Relaxed structures: MgCu2Se2

A uniaxial stress strained MgCu2Se2 along [100]. Positive strain is tensile. Indices refer to the conventional cell of the ordered crystal (P-4m2). The atoms and the rest of the lattice relaxed, so that the only stress is the imposed one.

MgCu2Se2 (P-4m2), -0.5% uniaxial strain along [100], relaxed in PBE (GPAW):
{"group": "Pmm2", "cell": {"a": 4.326, "b": 4.352, "c": 5.371}, "sites": [["Cu", "1a", 0, 0, 0.0016], ["Cu", "1a", 0, 0, 0.5001], ["Mg", "1d", 0.5, 0.5, 0.5002], ["Se", "1b", 0, 0.5, 0.2344], ["Se", "1c", 0.5, 0, 0.7637]]}

MgCu2Se2 (P-4m2), +0.5% uniaxial strain along [100], relaxed in PBE (GPAW):
{"group": "Pmm2", "cell": {"a": 4.344, "b": 4.37, "c": 5.343}, "sites": [["Cu", "1a", 0, 0, 0.0016], ["Cu", "1a", 0, 0, 0.5002], ["Mg", "1d", 0.5, 0.5, 0.5002], ["Se", "1b", 0, 0.5, 0.2345], ["Se", "1c", 0.5, 0, 0.7636]]}

MgCu2Se2 (P-4m2), +1% uniaxial strain along [100], relaxed in PBE (GPAW):
{"group": "Pmm2", "cell": {"a": 4.34, "b": 4.392, "c": 5.329}, "sites": [["Cu", "1a", 0, 0, 0.0031], ["Cu", "1a", 0, 0, 0.5004], ["Mg", "1d", 0.5, 0.5, 0.5004], ["Se", "1b", 0, 0.5, 0.2336], ["Se", "1c", 0.5, 0, 0.7625]]}

MgCu2Se2 (P-4m2), +1% uniaxial strain along [100], other dimensions held, relaxed in PBE (GPAW):
{"group": "Pmm2", "cell": {"a": 4.348, "b": 4.392, "c": 5.357}, "sites": [["Cu", "1a", 0, 0, 0.0029], ["Cu", "1a", 0, 0, 0.5006], ["Mg", "1d", 0.5, 0.5, 0.5001], ["Se", "1b", 0, 0.5, 0.2344], ["Se", "1c", 0.5, 0, 0.762]]}
